Relaxed structures: amorphous As21Ge21S58

A learned potential made each cell by melting and quenching, and DFT then relaxed it at 0 K.

A cell of the glass, with its volume free (As20Ge20S56), relaxed in r2SCAN+rVV10:
96
Lattice="13.6746 0 0 0 13.6746 0 0 0 13.6746" pbc="T T T"
Ge 2.88 5.428 0.249
S 10.007 9.231 0.573
S 4.296 13.638 0.683
S 0.039 9.079 0.873
S 3.611 3.489 0.993
Ge 2.224 8.745 1.207
As 7.959 6.202 1.258
S 9.773 4.909 1.586
S 6.584 9.814 1.551
As 1.721 2.557 1.849
S 2.83 6.761 2.018
S 6.681 4.556 2.15
S 10.765 0.368 2.394
S 0.309 12.369 2.368
As 12.916 10.361 2.545
As 3.117 0.537 2.57
S 12.986 6.12 2.71
S 3.019 10.14 2.744
As 8.605 3.877 3.244
S 7.814 12.649 3.187
As 12.562 1.184 3.446
Ge 7.419 10.476 3.522
S 4.732 1.806 3.557
Ge 7.945 7.115 3.604
As 1.247 10.945 3.866
S 11.582 3.117 4.1
S 5.74 7.203 4.133
As 1.958 3.579 4.155
S 9.004 9.06 4.206
Ge 9.688 13.292 4.192
Ge 13.302 4.547 4.291
As 12.766 7.64 4.347
S 8.854 5.497 4.861
S 5.859 10.699 5.103
S 1.389 1.638 5.18
S 1.236 7.884 5.154
S 11.049 11.825 5.176
As 4.988 0.608 5.439
As 12.601 13.408 5.589
S 9.262 1.186 5.751
Ge 5.752 8.6 5.831
As 12.341 5.905 6.118
S 5.998 2.409 6.351
As 2.904 1.123 6.819
S 2.314 12.614 6.798
S 3.912 8.453 7.106
As 10.996 0.775 7.214
As 0.671 6.94 7.15
S 1.957 5.068 7.256
S 7.255 8.103 7.443
S 11.994 2.795 7.479
As 7.343 12.966 7.788
S 5.502 11.779 8.327
As 6.269 1.486 8.402
S 13.124 11.155 8.415
Ge 5.396 7.635 8.57
S 8.105 2.739 8.685
Ge 1.327 12.338 8.779
S 5.19 5.433 8.91
S 9.959 5.446 8.927
Ge 2.981 5.419 9.203
S 0.708 0.717 9.386
Ge 11.347 3.752 9.403
S 9.674 10.996 9.545
As 8.986 13.141 9.671
S 13.099 5.039 9.938
S 2.627 11.035 10.046
S 2.162 7.288 10.129
Ge 11.804 11.162 10.25
Ge 4.512 12.261 10.265
S 2.724 3.595 10.497
S 5.479 8.707 10.521
S 4.086 0.706 10.732
Ge 8.371 2.83 10.909
S 8.808 8.143 10.934
Ge 9.414 6.005 11.023
S 10.591 2.603 11.167
S 12.385 9.216 11.179
Ge 0.748 4.022 11.4
Ge 0.058 0.302 11.464
Ge 3.795 7.745 11.611
S 7.707 4.786 11.744
S 11.779 12.907 11.652
Ge 7.597 13.013 11.723
S 5.778 11.705 12.021
S 7.239 1.513 12.287
Ge 10.605 8.382 12.257
S 13.524 2.288 12.499
S 11.057 6.21 12.536
S 4.604 5.953 12.616
S 1.47 12.838 12.724
As 2.977 0.856 12.757
S 3.2 9.408 12.96
S 0.815 5.502 13.098
As 8.028 10.096 13.476
S 8.762 12.243 13.477

A cell of the glass, with its volume free (As22Ge22S60), relaxed in r2SCAN+rVV10:
104
Lattice="14.0672 0 0 0 14.0672 0 0 0 14.0672" pbc="T T T"
S 8.696 7.796 0.097
S 13.488 7.068 0.211
S 11.625 13.228 0.178
S 6.287 2.304 0.317
As 3.223 6.939 0.282
Ge 6.552 0.065 0.419
Ge 11.414 11.061 0.646
S 3.324 4.728 0.983
S 13.3 10.422 1.739
S 9.436 11.048 1.657
S 3.294 1.216 1.828
As 1.095 1.805 1.768
S 10.855 5.6 1.756
S 6.678 5.666 1.818
As 12.04 7.536 1.893
Ge 8.6 8.989 1.983
S 11.719 1.957 2.091
Ge 12.323 13.868 2.19
S 6.409 9.399 2.429
Ge 6.62 2.156 2.545
As 0.669 13.527 2.464
Ge 4.724 4.956 2.638
S 6.834 14.002 2.634
S 8.478 2.994 3.427
S 13.625 7.002 3.476
Ge 7.884 5.153 3.613
S 5.007 3.088 3.812
As 12.449 3.081 3.911
As 10.121 6.031 3.855
S 3.77 6.531 3.897
S 9.636 8.244 3.851
S 11.453 12.805 3.945
S 4.555 11.879 4.091
As 0.841 2.386 4.175
Ge 6.179 10.348 4.446
S 0.288 0.222 4.75
As 10.188 0.375 4.864
S 8.168 11.243 4.951
Ge 13.335 7.862 5.523
Ge 5.167 6.836 5.582
S 12.627 9.983 5.554
S 11.637 1.943 5.691
S 7.039 5.622 5.653
As 3.167 11.351 5.822
S 3.507 1.17 5.877
S 1.484 8.033 5.929
S 6.884 0.408 5.991
S 5.488 9.009 6.131
Ge 2.039 13.592 6.112
Ge 8.04 12.679 6.668
S 0.879 4.599 6.844
S 12.042 6.572 6.778
S 10.157 13.36 6.872
Ge 5.018 0.177 7.187
Ge 1.991 6.464 7.425
S 4.229 6.156 7.502
S 9.022 8.796 7.523
As 12.981 10.825 7.619
S 4.387 12.099 7.598
S 0.943 0.018 8.026
S 1.185 10.502 8.006
Ge 10.914 7.947 8.173
S 7.299 11.837 8.588
As 6.523 2.985 8.68
S 8.681 2.347 8.852
Ge 0.26 4.096 8.939
S 12.541 2.802 8.989
S 12.395 9.291 9.15
S 5.254 1.083 9.187
As 8.064 7.279 9.203
Ge 1.222 12.301 9.295
S 2.132 3.084 9.606
As 1.535 7.23 9.711
S 10.138 6.601 9.778
As 9.001 12.372 9.984
S 13.816 5.936 10.087
S 6.034 3.744 10.769
As 7.273 9.218 10.759
S 2.93 12.208 10.756
S 13.608 12.275 10.794
As 3.232 5.801 10.866
Ge 8.88 1.782 11.031
As 1.386 1.577 11.143
S 4.669 7.537 11.097
S 9.128 10.436 11.144
Ge 12.133 2.727 11.215
S 10.935 0.867 11.252
As 7.582 5.298 11.264
As 7.413 13.855 11.354
S 11.089 4.392 12.242
Ge 1.241 11.821 12.169
S 3.236 2.007 12.384
S 14.009 2.787 12.414
As 8.948 3.714 12.617
S 1.902 6.314 12.704
S 1.479 9.707 12.836
S 11.76 9.901 12.847
As 5.56 6.619 12.957
As 6.842 8.752 13.187
S 8.295 13.36 13.382
S 4.824 12.913 13.698
S 1.147 13.429 13.753
Ge 3.198 0.341 13.86
Ge 13.633 9.255 13.887

A cell of the glass, with its volume free (As20Ge20S56), relaxed in r2SCAN+rVV10:
96
Lattice="13.6646 0 0 0 13.6646 0 0 0 13.6646" pbc="T T T"
S 2.814 12.044 0.44
S 10.006 11.298 0.46
S 6.49 1.214 0.825
Ge 13.105 3.313 0.828
As 2.458 9.85 0.836
Ge 9.619 3.157 1.238
S 1.218 4.555 1.337
S 3.32 1.522 1.436
As 5.117 2.925 1.441
S 11.876 8.301 1.399
S 10.192 1.024 1.474
S 11.361 4.55 1.462
S 13.112 11.726 1.547
As 9.942 7.351 1.839
Ge 11.391 10.409 1.953
S 13.523 1.55 2.132
S 6.963 7.301 2.316
As 8.253 9.15 2.381
Ge 1.756 2.692 2.459
S 8.452 3.379 3.141
S 3.794 6.144 3.288
Ge 9.265 1.29 3.498
S 4.65 9.848 3.548
Ge 5.285 7.708 3.74
S 7.794 13.321 3.788
S 0.218 7.194 4.06
S 10.831 10.615 4.113
S 2.914 13.373 4.311
As 5.247 2.094 4.357
S 10.088 7.018 4.369
S 2.003 3.239 4.604
As 9.228 9.17 4.721
S 0.667 10.876 4.671
S 10.94 1.12 4.959
S 5.958 3.991 5.332
Ge 12.16 6.82 5.419
As 4.253 5.47 5.499
Ge 0.705 8.816 5.543
As 6.556 0.325 5.593
As 3.199 1.567 5.623
Ge 3.891 10.205 5.664
S 5.816 7.142 5.812
As 2.202 11.989 5.955
S 11.728 4.736 6.058
S 2.697 8.434 6.452
S 7.807 1.894 6.61
S 5.862 10.552 6.664
Ge 9.697 0.745 6.779
S 12.604 8.405 6.915
S 9.169 12.262 7.089
S 1.396 5.397 7.219
S 0.144 2.102 7.341
S 12.64 12.805 7.554
Ge 13.24 4.24 7.658
As 10.944 11.48 8.26
S 4.786 13.35 8.328
S 7.559 5.025 8.452
S 10.48 1.79 8.567
S 4.545 2.954 8.797
S 4.379 6.287 8.764
As 5.761 11.346 8.784
As 12.578 0.987 8.884
S 9.63 7.642 9.108
Ge 2.302 5.811 9.232
As 3.694 9.975 9.446
S 12.146 4.689 9.542
Ge 5.724 4.678 9.893
S 1.222 7.667 9.871
Ge 5.046 1.182 9.994
As 8.905 5.694 10.085
S 6.691 8.391 10.448
S 2.421 11.526 10.402
As 10.386 12.466 10.467
S 1.989 4.115 10.669
S 7.168 1.34 10.765
S 8.849 10.862 10.759
Ge 9.945 8.917 10.915
S 12.13 9.337 10.998
Ge 13.548 4.463 11.275
As 12.511 11.509 11.307
Ge 5.001 9.474 11.445
S 3.65 0.927 11.743
As 7.326 6.732 11.826
S 5.739 11.548 12.049
Ge 1.299 7.47 12.092
Ge 3.68 12.387 12.057
S 12.935 2.607 12.372
S 13.194 6.195 12.634
Ge 6.885 2.449 12.685
S 9.232 7.726 12.705
S 8.836 3.598 12.865
S 5.189 3.843 12.935
S 3.224 6.686 12.938
S 0.802 9.411 13.034
As 11.823 12.522 13.483
As 4.375 8.486 13.589

A cell of the glass, with its volume free (As22Ge22S60), relaxed in r2SCAN+rVV10:
104
Lattice="14.2683 0 0 0 14.2683 0 0 0 14.2683" pbc="T T T"
S 7.594 1.333 0.145
As 3.479 3.799 0.141
S 1.219 4.226 0.172
S 14.223 7.425 0.178
Ge 3.23 0.817 0.276
As 2.006 6.347 0.439
S 4.403 13.207 0.411
S 3.535 9.324 0.579
Ge 14.056 10.097 0.554
Ge 10.914 13.774 0.702
Ge 8.808 8.216 1.212
S 12.718 12.619 1.36
Ge 0.436 13.725 1.733
S 6.686 8.126 1.804
S 3.593 2.306 1.892
S 9.901 10.041 1.889
S 6.62 4.596 1.962
S 10.02 6.558 2.106
Ge 8.49 1.564 2.185
S 10.004 3.196 2.188
S 1.55 11.846 2.244
Ge 3.677 12.74 2.505
S 9.674 13.957 2.571
Ge 8.682 4.91 2.753
Ge 3.781 9.284 2.825
As 12.731 1.771 3.196
S 0.995 5.984 3.431
S 4.964 11.084 3.388
S 0.492 0.778 3.507
S 4.398 7.239 3.483
S 6.892 1.43 3.717
S 3.647 0.172 3.75
S 12.384 8.631 3.923
Ge 6.446 3.621 3.992
S 1.868 9.277 3.98
Ge 10.291 9.459 4.004
As 11.913 14.066 4.485
As 2.465 7.194 4.708
S 11.904 5.149 4.799
S 8.21 4.663 4.927
S 8.845 8.029 4.906
S 4.573 3.968 5.11
S 10.14 11.395 5.07
Ge 14.017 5.6 5.242
Ge 12.639 3.036 5.327
S 10.116 0.668 5.637
As 7.27 9.318 5.953
Ge 12.945 8.872 6.062
S 0.392 3.675 6.152
S 13.85 10.901 6.278
S 13.232 0.184 6.363
As 3.36 12.617 6.455
S 5.625 12.572 6.583
S 0.078 7.275 6.747
S 6.716 7.386 7.006
As 11.613 1.558 7.061
As 4.516 7.797 7.072
As 5.562 4.372 7.203
Ge 10.22 10.641 7.174
S 11.203 8.651 7.41
As 2.662 10.429 7.649
S 8.156 10.308 7.859
S 4.045 5.778 8.149
S 4.71 2.549 8.281
As 6.633 1.336 8.356
Ge 13.315 11.456 8.38
S 4.575 9.571 8.499
S 11.183 12.163 8.483
As 3.362 13.862 8.641
As 12.246 4.749 8.691
As 5.769 13.253 8.746
S 0.468 13.064 8.959
S 10.817 3.276 9.713
S 13.811 9.725 9.735
As 2.291 11.854 9.685
S 14.129 4.624 9.982
As 11.827 6.733 10.095
S 7.19 4.151 10.221
S 9.617 6.644 10.323
As 6.805 1.946 10.776
Ge 9.31 4.492 10.819
S 6.7 8.235 10.765
S 9.383 10.557 10.877
S 8.887 1.091 11.119
S 3.453 8.017 11.594
S 12.42 12.641 11.584
Ge 13.61 10.727 11.717
As 12.979 5.313 11.824
As 2.347 6.13 12.236
As 0.15 7.291 12.166
Ge 7.991 9.38 12.168
As 5.422 7.155 12.276
Ge 10.782 11.395 12.405
S 3.714 2.187 12.839
S 9.495 4.2 13.047
S 12.103 9.618 13.045
S 1.088 10.818 13.008
Ge 9.302 1.976 13.133
S 9.118 7.815 13.329
S 6.691 10.644 13.454
S 11.363 1.318 13.788
S 9.513 12.424 13.86
S 1.043 0.429 14.11
Ge 5.623 8.805 14.192

A cell of the glass, with its volume free (As20Ge20S56), relaxed in r2SCAN+rVV10:
96
Lattice="13.7803 0 0 0 13.7803 0 0 0 13.7803" pbc="T T T"
S 13 11.846 0.119
As 7.279 10.185 0.542
Ge 0.714 7.341 0.739
As 8.03 7.858 0.721
S 4.17 3.099 0.753
As 10.428 8.595 0.833
As 11.331 6.294 1.014
S 5.115 9.706 1.127
S 7.663 2.355 1.516
S 10.789 1.282 1.838
S 1.996 5.856 1.842
As 9.843 13.016 1.844
Ge 0.903 3.931 1.929
S 13.62 8.885 2.041
As 12.33 12.018 2.281
As 12.866 0.644 2.442
S 6.164 12.964 2.742
As 1.908 9.575 2.81
As 1.492 12.029 2.765
S 10.374 9.506 2.941
S 12.751 4.007 3.058
Ge 5.381 8.94 3.191
Ge 6.877 1.235 3.305
S 1.985 2.615 3.382
S 4.413 6.977 3.726
S 7.451 8.326 3.806
S 5.113 2.357 4.083
Ge 0.078 2.695 4.555
S 12.753 6.952 4.657
S 4.604 10.388 4.732
S 12.7 0.85 4.773
S 8.509 1.206 4.81
Ge 11.389 8.709 4.766
Ge 6.096 12.014 4.778
S 1.751 8.88 4.926
S 1.655 12.442 4.941
S 7.502 4.981 4.976
Ge 6.264 6.827 4.961
S 8.157 11.326 5.418
Ge 5.947 3.566 5.744
S 12.26 10.552 5.733
Ge 0.779 10.635 5.847
S 9.637 7.976 6.093
S 4.06 4.609 6.282
S 10.977 4.654 6.277
S 5.308 13.434 6.268
S 0.758 3.595 6.522
Ge 7.276 0.647 6.655
As 12.761 6.156 6.728
S 5.979 7.638 7.03
As 10.887 2.577 7.455
S 6.654 2.567 7.599
As 10.464 6.618 7.573
As 8.255 11 7.658
Ge 4.687 6.031 7.883
S 1.717 10.748 7.873
Ge 13.262 2.837 8.228
S 12.182 12.773 8.181
As 8.742 13.406 8.332
S 2.593 6.504 8.442
S 6.14 10.851 8.42
As 11.553 10.717 8.883
S 0.87 1.261 8.996
S 9.793 3.099 9.285
Ge 0.156 10.311 9.387
S 6.1 5.327 9.456
S 13.148 4.524 9.747
Ge 13.343 13.504 9.952
As 2.67 8.093 10.062
S 0.411 8.221 10.132
S 7.387 13.708 10.066
As 6.625 11.548 10.506
Ge 11.125 4.27 10.682
S 3.212 3.442 10.933
S 0.697 11.856 10.936
S 10.71 10.904 10.967
S 4.394 11.788 11.061
S 10.161 6.227 11.176
Ge 5.099 4.58 11.321
As 4.461 0.232 11.416
S 12.001 0.629 11.451
S 6.823 3.314 11.991
As 2.538 6.576 12.051
S 2.475 0.371 12.538
S 7.619 8.878 12.521
Ge 11.389 12.48 12.482
S 4.728 6.355 12.599
S 10.87 3.404 12.717
Ge 2.684 2.546 12.961
S 5.844 0.027 13.244
As 9.656 5.276 13.199
S 12.909 6.522 13.205
S 2.208 8.43 13.282
S 9.412 12.77 13.433
S 0.626 3.071 13.648
Ge 6.057 2.169 13.763

A cell of the glass, with its volume free (As22Ge22S60), relaxed in r2SCAN+rVV10:
104
Lattice="14.0058 0 0 0 14.0058 0 0 0 14.0058" pbc="T T T"
S 9.697 10.878 0.125
As 6.411 9.158 0.501
S 0.537 8.325 0.679
S 10.077 3.48 0.769
S 4.512 3.76 0.821
As 5.21 5.909 0.892
S 12.987 12.608 0.939
As 12.309 7.8 0.973
Ge 7.867 3.562 1.062
Ge 5.789 11.435 1.248
As 2.301 11.099 1.739
S 10.19 0.058 1.958
S 7.166 5.43 1.993
Ge 8.995 10.604 2.185
S 12.389 6.071 2.434
S 3.166 9.117 2.49
S 4.084 12.239 2.45
S 7.195 1.87 2.578
Ge 12.319 13.895 2.628
As 1.385 7.768 2.691
S 8.56 8.455 2.748
S 7.357 12.018 2.759
S 13.464 1.774 2.938
As 8.981 0.781 3.705
S 10.55 10.928 3.758
S 13.905 9.055 3.885
S 10.144 2.632 4.335
S 4.463 6.467 4.301
S 4.586 2.868 4.354
Ge 12.778 7.179 4.359
As 6.756 3.423 4.458
Ge 9.621 9.065 4.604
S 12.836 12.89 4.575
S 2.189 0.557 4.776
Ge 13.981 0.783 4.889
As 1.163 3.995 5.006
As 6.073 9.348 5.054
Ge 3.5 4.671 5.218
S 10.974 7.669 5.641
S 3.078 11.132 5.587
As 13.762 5.717 6.107
S 7.359 6.093 6.127
S 7.146 2.047 6.235
As 5.371 7.22 6.212
S 8.037 9.595 6.153
Ge 9.377 2.221 6.392
Ge 2.749 13.173 6.443
S 13.074 1.843 6.646
S 1.123 7.337 6.711
S 9.892 0.083 6.817
As 4.787 10.459 6.923
As 6.243 12.482 6.851
As 0.56 10.828 7.282
S 4.618 14.001 7.33
As 1.879 3.191 7.383
S 3.733 4.628 7.451
As 12.033 0.019 7.6
S 10.221 3.802 7.69
S 1.05 13.009 7.873
Ge 7.73 6.34 8.334
S 12.58 10.694 8.507
S 0.539 4.4 8.676
As 8.929 11.168 8.685
Ge 1.782 6.419 8.808
S 9.725 7.171 8.849
S 1.762 9.832 8.957
S 6.839 11.975 9.017
S 6.471 8.033 9.096
S 7.092 4.505 9.442
Ge 8.979 3.356 9.516
S 11.833 1.08 9.596
S 13.275 7.149 9.65
S 8.144 1.287 9.664
Ge 8.495 8.864 9.729
Ge 13.76 9.356 9.798
Ge 9.956 0.199 10.453
S 1.538 2.062 10.603
S 9.861 11.965 10.588
S 3.715 13.203 10.749
S 10.324 3.921 11.203
S 5.029 9.929 11.264
S 4.452 5.048 11.487
Ge 2.002 0.191 11.719
S 0.096 13.004 11.664
As 0.03 3.297 11.827
Ge 13.657 7.231 11.914
S 8.925 8.574 11.892
S 1.663 6.276 12.016
S 13.628 9.492 11.997
Ge 4.264 11.73 12.363
Ge 6.174 6.291 12.518
S 9.955 0.458 12.657
Ge 9.457 2.627 12.798
As 3.571 3.487 12.794
As 7.865 10.372 12.8
As 4.653 8.436 12.962
S 7.231 2.861 13.072
S 12.03 6.388 13.166
S 12.892 2.052 13.383
As 1.386 4.566 13.482
S 2.471 10.968 13.476
S 5.829 12.858 13.496
Ge 13.917 0.09 13.59
S 2.08 0.587 13.933
